Relaxed surfaces of MnBa4O6 (I4/mmm)

Miller indices refer to the conventional cell with roughly a = 3.9 Å, c = 24.4 Å. A slab's termination, or an adsorbate's site, needn't be the most stable one. Unless it was free, the lattice is the bulk crystal's, which may come from another functional.

A (001) slab (8 Ba, 2 Mn and 12 O atoms), relaxed in r2SCAN with the first 8 atoms held:
22
Lattice="5.5491 0 0 0 5.5491 0 0 0 25.1692" pbc="T T F"
O 0 0 11.745
Ba 2.775 0 11.723
Ba 0 2.775 11.723
O 2.775 2.775 11.745
Ba 0 0 14.517
Ba 2.775 2.775 14.517
O 2.775 0 14.583
O 0 2.775 14.583
O 0 0 7.922
Ba 2.775 0 7.92
Ba 0 2.775 7.92
O 2.775 2.775 7.922
Mn 0 0 9.812
O 1.387 1.387 9.805
O 4.162 1.387 9.805
Mn 2.775 2.775 9.812
O 1.387 4.162 9.805
O 4.162 4.162 9.805
O 0 0 17.091
O 2.775 2.775 17.091
Ba 2.775 0 17.225
Ba 0 2.775 17.225

A (110) slab (16 Ba, 4 Mn and 24 O atoms), relaxed in r2SCAN:
44
Lattice="5.5491 0 0 -2.7746 12.1414 0 0 0 26.8981" pbc="T T F"
O 4.28 0 8.129
Ba 0.027 1.973 9.239
Ba 2.801 10.168 9.239
Mn 3.043 0 9.341
O 2.743 1.865 9.268
Ba 2.779 4.726 9.314
Ba 0.004 7.416 9.314
O -0.031 10.277 9.268
O -0.032 4.758 9.495
O 2.743 7.383 9.495
O 1.262 0 10.641
O 4.1 0 10.779
O 2.764 4.742 11.902
O -0.011 7.399 11.902
Mn 0.048 0 12.029
O -0.021 1.95 12.013
O 2.754 10.192 12.013
Ba 2.749 1.898 12.068
Ba -0.013 4.684 12.062
Ba 2.762 7.458 12.062
Ba -0.026 10.244 12.068
O 1.343 0 13.38
O 4.118 0 13.518
Ba -0.026 1.898 14.83
Ba 2.762 4.684 14.837
Ba -0.013 7.458 14.837
Ba 2.749 10.244 14.83
Mn 2.823 0 14.869
O 2.754 1.95 14.885
O -0.021 10.192 14.885
O -0.011 4.742 14.997
O 2.764 7.4 14.997
O 1.326 0 16.119
O 4.036 0 16.256
O 2.743 4.758 17.403
O -0.032 7.383 17.403
Mn 0.268 0 17.557
O -0.031 1.865 17.629
Ba 0.005 4.725 17.585
Ba 2.779 7.416 17.585
O 2.743 10.277 17.629
Ba 2.801 1.973 17.66
Ba 0.027 10.168 17.66
O 1.505 0 18.768

A (310) slab (40 Ba, 10 Mn and 60 O atoms), relaxed in r2SCAN with the first 42 atoms held:
110
Lattice="12.4081 0 0 -6.2041 12.1414 0 0 0 28.2082" pbc="T T F"
Mn 6.204 0 12.243
Ba 0 1.901 12.243
O 6.204 1.922 12.243
Ba 6.204 4.695 12.243
O 0 4.76 12.243
Ba 0 7.447 12.243
O 6.204 7.381 12.243
O 0 10.219 12.243
Ba 6.204 10.241 12.243
O 1.861 0 12.863
O 8.065 0 12.863
Mn 9.927 0 13.484
Ba 3.722 1.901 13.484
O 9.927 1.922 13.484
Ba 9.927 4.695 13.484
O 3.722 4.76 13.484
O -2.482 7.381 13.484
Ba 3.722 7.447 13.484
Ba -2.482 10.241 13.484
O 3.722 10.219 13.484
O 5.584 0 14.104
O 11.788 0 14.104
Mn 1.241 0 14.725
O 1.241 1.922 14.725
Ba 7.445 1.901 14.725
Ba 1.241 4.695 14.725
O 7.445 4.76 14.725
O 1.241 7.381 14.725
Ba 7.445 7.447 14.725
O -4.963 10.219 14.725
Ba 1.241 10.241 14.725
O 3.102 0 15.345
O 9.306 0 15.345
Mn 4.963 0 15.965
O 4.963 1.922 15.965
Ba 11.167 1.901 15.965
Ba 4.963 4.695 15.965
O -1.241 4.76 15.965
Ba -1.241 7.447 15.965
O 4.963 7.381 15.965
O -1.241 10.219 15.965
Ba 4.963 10.241 15.965
O 11.983 0 8.019
O 7.099 1.463 7.98
O 0.895 10.679 7.98
Ba 1.126 1.942 8.511
Ba -5.078 10.2 8.511
Mn 7.672 0 8.561
Ba 7.259 4.889 8.564
Ba 1.055 7.252 8.564
O 1.026 4.804 8.836
O 7.23 7.337 8.836
O 3.031 0 9.099
O 9.298 0 9.056
Mn 11.288 0 9.647
Ba 4.951 1.878 9.73
Ba -1.253 10.264 9.73
O 11.246 1.947 9.764
O 5.16 4.674 9.834
O -1.044 7.467 9.834
O 5.041 10.195 9.764
Ba -1.224 4.617 9.875
Ba 4.98 7.524 9.875
O 6.874 0 10.145
O 0.602 0 10.395
O 8.59 4.713 10.756
O 2.386 7.429 10.756
Mn 2.499 0 10.901
O 2.485 1.967 10.866
Ba 2.55 4.663 10.914
Ba -3.654 7.478 10.914
O -3.719 10.174 10.866
Ba 8.765 1.877 11.021
Ba 2.561 10.265 11.021
O 4.299 0 11.484
O 10.509 0 11.654
O 0.608 0 16.467
O 6.79 0 16.653
Mn 8.696 0 17.328
Ba 2.396 1.871 17.286
O 8.676 1.972 17.329
Ba 8.568 4.687 17.277
Ba 2.364 7.454 17.277
O 2.472 10.17 17.329
Ba -3.808 10.27 17.286
O 2.533 4.766 17.402
O -3.671 7.376 17.402
O 4.317 0 17.845
O 10.476 0 17.923
Ba -0.057 4.646 18.366
O 5.942 4.727 18.387
O -0.263 7.414 18.387
Ba 6.148 7.495 18.366
Mn 0.014 0 18.459
Ba 6.181 1.852 18.525
O -0.192 1.959 18.547
O 6.013 10.183 18.547
Ba -0.023 10.289 18.525
O 1.738 0 19.007
O 8.152 0 19.076
O -2.352 4.713 19.355
O 3.852 7.428 19.355
Mn 3.81 0 19.588
Ba 9.946 2.039 19.607
Ba 3.824 4.808 19.606
Ba -2.38 7.333 19.606
Ba 3.742 10.103 19.607
O 3.556 1.753 19.725
O -2.648 10.389 19.725
O 5.376 0 20.226

A (312) slab (40 Ba, 10 Mn and 60 O atoms, net moment 2 μB), relaxed in r2SCAN with the first 42 atoms held:
110
Lattice="12.4544 0 0 2.4724 12.1594 0 0 0 28.701" pbc="T T F"
O 12.763 4.369 12.027
O 14 10.449 12.027
O 7.196 1.069 12.16
Ba 8.496 7.136 12.167
O 11.198 6.586 12.449
Ba 9.983 0.502 12.451
Mn 13.073 6.205 12.644
O 2.492 5.824 12.84
Ba 3.707 11.908 12.838
Ba 5.195 5.275 13.122
O 6.495 11.341 13.128
O 12.145 1.962 13.261
O 13.382 8.042 13.261
O 7.814 4.742 13.395
Ba 9.114 10.809 13.401
Ba 10.601 4.175 13.685
O 11.817 10.259 13.683
Mn 13.691 9.878 13.879
Ba 1.853 3.422 14.072
O 3.11 9.497 14.074
O 4.641 2.855 14.363
Ba 5.813 8.948 14.356
O 12.763 5.635 14.496
O 14 11.715 14.496
Ba 7.26 2.322 14.636
O 8.432 8.415 14.629
O 9.962 1.773 14.918
Ba 11.219 7.848 14.92
Mn 11.836 1.392 15.113
O 1.256 1.011 15.308
Ba 2.471 7.095 15.306
Ba 3.959 0.461 15.59
O 5.259 6.528 15.597
O 12.145 3.228 15.73
O 13.382 9.308 15.73
Ba 7.878 5.995 15.87
O 9.05 12.088 15.863
O 10.58 5.446 16.152
Ba 11.837 11.521 16.154
Mn 12.454 5.065 16.347
O 1.874 4.684 16.543
Ba 3.089 10.768 16.541
Ba 3.696 9.321 8.01
O 13.395 5.742 8.396
O 14.786 11.668 8.389
Ba 8.979 8.093 8.544
O 6.398 8.572 8.515
Ba 10.819 1.48 8.773
O 11.77 7.717 8.89
O 3.092 7.134 9.075
Mn 13.554 7.305 9.098
Ba 1.996 0.835 9.26
Ba 5.697 6.374 9.451
O 14.024 9.289 9.516
O 12.788 2.969 9.589
O 4.613 0.228 9.769
O 8.474 5.982 9.8
Ba 9.526 11.959 9.834
Ba 11.269 5.273 9.91
O 12.462 11.581 9.94
Mn 14.32 11.015 10.068
Ba 2.423 4.603 10.258
O 3.809 10.626 10.298
Ba 6.399 10.052 10.644
O 9.124 9.639 10.674
O 12.22 0.712 10.808
O 5.338 4.102 10.831
O 13.431 6.802 10.847
Ba 7.85 3.613 11.037
O 10.532 2.869 11.084
Ba 11.86 9.095 11.144
Mn 12.478 2.501 11.357
O 1.921 2.154 11.557
Ba 3.081 8.276 11.63
Ba 4.554 1.701 11.876
O 5.881 7.605 11.938
Ba 4.626 4.097 16.815
O 11.528 0.875 16.873
O 12.715 6.818 16.986
O 5.821 10.28 17.017
O 7.301 3.648 17.147
Ba 8.486 9.668 17.174
Ba 9.936 2.929 17.345
O 11.14 9.17 17.455
Ba 1.255 2.222 17.715
Mn 13.109 8.779 17.695
O 2.481 8.272 17.771
Ba 5.194 7.698 18.012
O 7.768 7.114 18.167
O 3.857 1.688 18.264
O 12.158 4.489 18.281
O 13.383 10.524 18.251
Ba 10.553 6.782 18.536
Ba 6.757 1.201 18.615
Mn 11.351 0.185 18.773
O 9.459 0.514 18.802
O 3.196 12.081 18.942
O 4.49 5.39 19.112
Ba 1.814 6.137 19.077
Ba 5.9 11.526 19.237
O 8.559 11.033 19.282
O 12.663 8.162 19.356
O 11.623 2.145 19.524
Ba 7.333 4.858 19.606
Ba 11.232 10.407 19.786
Mn 11.704 3.797 19.856
O 10.181 4.505 20.049
O 6.155 2.892 20.397
Ba 3.937 3.282 20.421
O 12.981 4.266 20.794

A (310) slab (40 Ba, 10 Mn and 60 O atoms), relaxed in r2SCAN with the first 44 atoms held:
110
Lattice="12.4081 0 0 -6.2041 12.1414 0 0 0 27.5878" pbc="T T F"
Mn 9.927 0 11.622
Ba 3.722 1.901 11.622
O 9.927 1.922 11.622
Ba 9.927 4.695 11.622
O 3.722 4.76 11.622
O -2.482 7.381 11.622
Ba 3.722 7.447 11.622
Ba -2.482 10.241 11.622
O 3.722 10.219 11.622
O 5.584 0 12.243
O 11.788 0 12.243
Mn 1.241 0 12.863
O 1.241 1.922 12.863
Ba 7.445 1.901 12.863
Ba 1.241 4.695 12.863
O 7.445 4.76 12.863
O 1.241 7.381 12.863
Ba 7.445 7.447 12.863
O -4.963 10.219 12.863
Ba 1.241 10.241 12.863
O 3.102 0 13.484
O 9.306 0 13.484
Mn 4.963 0 14.104
O 4.963 1.922 14.104
Ba 11.167 1.901 14.104
Ba 4.963 4.695 14.104
O -1.241 4.76 14.104
Ba -1.241 7.447 14.104
O 4.963 7.381 14.104
O -1.241 10.219 14.104
Ba 4.963 10.241 14.104
O 0.62 0 14.725
O 6.825 0 14.725
Mn 8.686 0 15.345
Ba 2.482 1.901 15.345
O 8.686 1.922 15.345
Ba 8.686 4.695 15.345
O 2.482 4.76 15.345
O -3.722 7.381 15.345
Ba 2.482 7.447 15.345
Ba -3.722 10.241 15.345
O 2.482 10.219 15.345
O 4.343 0 15.965
O 10.547 0 15.965
O 10.845 1.528 7.474
O 4.641 10.613 7.474
Mn 11.488 0 7.856
Ba -1.416 4.933 7.932
Ba 4.788 7.209 7.932
Ba 4.976 2.051 7.98
Ba -1.228 10.09 7.98
O 4.791 4.678 8.227
O -1.413 7.464 8.227
O 0.727 0 8.407
O 6.837 0 8.489
O 2.632 1.915 8.998
O -3.572 10.226 8.998
Mn 2.534 0 9.135
Ba 8.748 1.867 9.149
Ba 2.544 10.274 9.149
O 8.902 4.746 9.189
O 2.698 7.395 9.189
Ba 2.502 4.624 9.277
Ba -3.702 7.517 9.277
O 4.415 0 9.595
O 10.538 0 9.808
O -0.106 4.712 10.068
O 6.098 7.429 10.068
O 6.215 1.971 10.234
O 0.011 10.17 10.234
Mn 6.232 0 10.273
Ba 0.039 1.868 10.403
Ba 6.294 4.695 10.37
Ba 0.09 7.446 10.37
Ba 6.243 10.274 10.403
O 8.057 0 10.931
O 1.833 0 11.044
Mn 0.042 0 16.697
Ba 6.106 1.915 16.658
O 0.01 1.959 16.663
Ba -0.091 4.666 16.739
O 6.239 4.745 16.66
O 0.035 7.396 16.66
Ba 6.113 7.476 16.739
Ba -0.098 10.227 16.658
O 6.214 10.183 16.663
O 1.828 0 17.163
O 8.057 0 17.172
O 9.707 4.676 17.722
O 3.503 7.466 17.722
O 3.608 1.969 17.81
Ba 3.67 4.664 17.783
Ba -2.534 7.477 17.783
O -2.596 10.173 17.81
Ba 9.931 1.832 17.918
Ba 3.727 10.309 17.918
Mn 3.712 0 17.983
O 5.508 0 18.438
O 11.907 0 18.44
O 1.424 4.851 18.741
O 7.628 7.29 18.741
Mn 7.333 0 18.853
O 7.469 1.885 18.989
Ba 7.582 4.706 18.976
Ba 1.378 7.435 18.976
O 1.265 10.257 18.989
Ba 1.382 1.93 19.073
Ba -4.822 10.211 19.073
O 2.935 0 19.574
O 8.869 0 19.755

A (112) slab (16 Ba, 4 Mn and 24 O atoms), relaxed in r2SCAN:
44
Lattice="5.5491 0 0 0 12.4544 0 0 0 26.6193" pbc="T T F"
O 1.371 0.236 8.105
Ba 2.712 4.872 8.137
O 0.196 4.861 8.415
Ba 5.506 2.364 8.741
O 2.789 2.385 8.814
Mn 2.527 0.557 9.34
Ba 5.527 11.112 9.703
O 2.821 11.193 9.706
Ba 2.769 8.561 10.323
O 2.801 5.846 10.468
O 4.234 0.877 10.618
O 0.052 8.575 10.585
O 1.416 0.896 10.697
Ba 0.007 5.859 10.68
Ba 2.773 3.072 11.513
O 5.543 3.09 11.47
Mn 5.473 1.217 11.948
O 0 11.77 12.398
Ba 2.779 11.816 12.448
O 2.793 9.019 12.823
Ba 0.011 9.115 13.06
O 4.181 1.533 13.257
O 1.406 1.561 13.361
Ba 2.786 6.434 13.562
O 0.019 6.531 13.799
Ba 0.004 3.733 14.172
O 2.774 3.778 14.22
Mn 2.698 1.876 14.671
O 2.769 0.004 15.149
Ba 5.548 0.021 15.107
O 4.19 2.198 15.922
Ba 2.781 9.69 15.942
O 1.459 2.217 16
O 2.829 6.973 16.037
O 0.024 9.703 16.152
Ba 5.544 6.988 16.299
O 0.046 4.355 16.913
Ba 2.753 4.436 16.918
Mn 5.302 2.536 17.279
O 0.015 0.708 17.805
Ba 2.731 0.73 17.879
O 2.969 10.687 18.207
O 4.145 2.857 18.514
Ba 5.484 10.676 18.484

A (314) slab (40 Ba, 10 Mn and 60 O atoms, net moment 2 μB), relaxed in r2SCAN with the first 43 atoms held:
110
Lattice="12.4544 0 0 1.2362 12.3464 0 0 0 28.6042" pbc="T T F"
O 5.959 1.897 12.194
Ba 6.642 8.064 12.208
Ba 0.617 4.926 12.313
O 1.256 11.097 12.317
O 10.909 3.272 12.54
O 11.527 9.445 12.54
Ba 8.747 1.618 12.767
O 9.344 7.793 12.763
O 3.404 4.647 12.885
Ba 3.959 10.827 12.872
Mn 11.218 7.606 13.148
Ba 6.023 4.385 13.423
O 6.578 10.564 13.41
Ba 12.453 1.247 13.528
O 13.092 7.418 13.533
O 10.909 5.766 13.756
O 11.527 11.939 13.756
O 8.726 4.114 13.978
Ba 9.365 10.285 13.983
O 2.786 0.968 14.101
Ba 3.34 7.148 14.088
Mn 10.6 3.927 14.363
Ba 5.405 0.706 14.639
O 5.959 6.885 14.626
O 12.474 3.739 14.748
Ba 13.071 9.914 14.744
O 10.291 2.087 14.971
O 10.909 8.26 14.971
O 8.108 0.435 15.194
Ba 8.747 6.606 15.198
Ba 2.722 3.468 15.304
O 3.404 9.635 15.317
Mn 9.982 0.247 15.579
O 5.341 3.206 15.842
Ba 6.023 9.373 15.855
O 11.856 0.06 15.964
Ba 12.453 6.235 15.96
O 10.291 4.581 16.187
O 10.909 10.754 16.187
Ba 8.129 2.927 16.414
O 8.726 9.102 16.41
O 2.786 5.956 16.532
Ba 3.34 12.136 16.519
O 11.902 10.732 7.382
O 5.088 7.277 8.496
Mn 12.673 9.815 8.501
Ba 7.415 6.966 8.606
O 1.903 9.954 8.621
Ba 1.261 3.645 8.744
O 12.124 8.237 8.77
Ba 9.633 0.417 9.046
O 11.654 1.872 8.985
O 9.972 6.557 9.191
Ba 4.592 9.506 9.153
O 3.905 3.444 9.533
Mn 11.743 6.285 9.549
O 1.173 6.012 9.721
Ba 6.406 3.183 9.874
O 11.541 4.376 10.039
O 7.276 9.244 9.971
O 12.189 10.636 10.006
Ba 1.991 12.316 9.996
Ba 3.882 5.931 10.188
O 9.337 2.651 10.297
Ba 9.969 8.967 10.372
Mn 11.234 2.639 10.605
O 4.625 11.891 10.655
O 6.686 5.414 10.815
O 0.711 2.454 11.055
Ba 7.145 11.648 11.07
Ba 1.273 8.497 11.162
O 10.966 0.687 11.317
O 11.549 7.007 11.416
Ba 9.39 5.216 11.487
O 9.995 11.5 11.456
Ba 3.313 2.181 11.662
O 3.962 8.402 11.658
Mn 11.84 11.314 11.987
Mn 10.584 8.878 16.827
Ba 5.449 5.673 17.065
Ba 11.832 2.667 17.227
O 5.97 11.743 17.185
O 9.635 0.927 17.331
O 12.52 8.665 17.293
O 10.258 7.104 17.37
Ba 2.805 8.518 17.592
O 8.042 5.446 17.689
Ba 8.804 11.594 17.727
O 2.079 2.425 17.924
Mn 9.978 5.219 18.108
O 5.395 8.31 18.098
O 11.897 5.211 18.43
Ba 12.378 11.168 18.447
Ba 4.89 1.904 18.543
O 10.248 9.424 18.575
O 9.681 3.502 18.652
Ba 8.07 7.875 18.694
Ba 2.372 4.678 18.844
O 2.727 10.954 18.808
O 7.584 1.903 18.933
Mn 9.471 1.455 19.073
O 4.845 4.4 19.198
O 11.254 1.337 19.46
Ba 11.63 7.426 19.545
Ba 5.18 10.675 19.502
O 10.34 12.257 19.744
O 9.578 6.008 19.753
Ba 7.535 4.196 19.969
Ba 1.334 0.969 20.085
O 3.66 0.567 20.27
